Relaxed point defects in LiNb3O8 (P21/c)

Each is one defect in a periodic cell, named by the atoms that it adds and removes. Nearby atoms may have rearranged, and its site needn't be the most stable one. Unless it was free, the lattice is the bulk crystal's, which may come from another functional.

Cr in place of one Nb atom (CrLi8Nb23O64, charge -1, atomic moments summing to 1.8 μB), loosely relaxed in r2SCAN:
96
Lattice="7.4916 -5.0249 0.0025 7.4916 5.0249 0.0025 2.9267 0 14.6363" pbc="T T T"
O 2.436 -0.479 0.635
O 9.952 -0.498 0.598
O 6.152 -2.145 0.699
O 6.168 2.883 0.68
Nb 5.288 1.247 1.087
Nb 12.69 1.272 1.123
Li 8.904 -3.779 1.207
Li 8.985 1.235 1.237
O 7.091 0.343 1.429
O 3.561 2.102 1.432
O 14.551 0.347 1.459
O 11.043 2.164 1.501
O 8.569 -2.064 2.261
O 4.733 -0.38 2.297
O 12.199 -0.4 2.296
O 8.57 2.997 2.312
Nb 6.894 -1.292 2.406
Nb 6.878 3.748 2.411
Nb 10.534 -1.381 2.52
Nb 3.002 -1.193 2.572
O 5.838 2.093 3.144
O 5.87 -2.933 3.16
O 9.567 0.334 3.156
O 2.124 0.396 3.311
O 10.553 -2.216 4.16
O 6.854 -0.426 4.164
O 14.336 -0.436 4.188
O 10.636 2.856 4.182
Nb 9.652 1.186 4.83
Cr 9.681 -3.797 4.93
Nb 5.757 1.215 4.93
Nb 13.32 1.199 4.927
O 11.628 0.445 5.027
O 7.994 2.117 5.042
O 8.063 -2.977 5.072
O 4.07 0.484 5.064
O 5.655 -2.183 5.871
O 9.171 -0.393 5.877
O 5.623 2.836 5.88
O 9.111 4.681 5.856
Li 11.239 -1.319 6.083
Li 3.692 -1.248 6.082
Nb 7.47 -1.308 6.202
Nb 7.497 3.789 6.214
O 6.552 0.331 6.606
O 10.221 -3.044 6.669
O 13.996 0.348 6.65
O 10.253 2.024 6.724
O 7.685 -2.025 7.906
O 7.694 3.008 7.914
O 3.883 -0.39 7.998
O 11.375 -0.39 7.999
Nb 10.483 -3.773 8.346
Li 6.681 1.28 8.436
Nb 10.5 1.252 8.38
Li 14.163 1.277 8.484
O 12.283 -2.879 8.734
O 8.777 -4.636 8.776
O 8.779 0.388 8.769
O 12.296 2.152 8.76
O 9.935 -2.144 9.576
O 6.291 -0.467 9.589
O 13.775 -0.474 9.596
O 9.943 2.885 9.604
Nb 12.106 -1.25 9.722
Nb 4.618 -1.237 9.73
Nb 8.269 -1.2 9.78
Nb 8.267 3.815 9.769
O 7.297 -2.862 10.493
O 3.568 0.386 10.468
O 11.061 0.384 10.47
O 7.298 2.154 10.489
O 12.056 -2.131 11.48
O 8.33 -0.355 11.468
O 15.807 -0.352 11.47
O 12.063 2.907 11.495
Nb 11.007 -3.755 12.227
Nb 7.358 1.312 12.177
Nb 11.012 1.276 12.227
Nb 14.85 1.306 12.181
O 9.337 -2.977 12.36
O 5.69 0.372 12.374
O 13.176 0.379 12.365
O 9.339 2.048 12.36
O 6.841 -2.12 13.198
O 14.342 -2.125 13.19
O 3.335 -0.36 13.207
O 10.823 -0.355 13.202
Li 8.95 -1.237 13.48
Li 8.944 3.809 13.476
Nb 5.135 -1.254 13.6
Nb 12.622 -1.254 13.582
O 11.733 -2.895 13.952
O 7.962 0.486 14.043
O 11.737 2.132 13.963
O 15.429 0.511 14.061
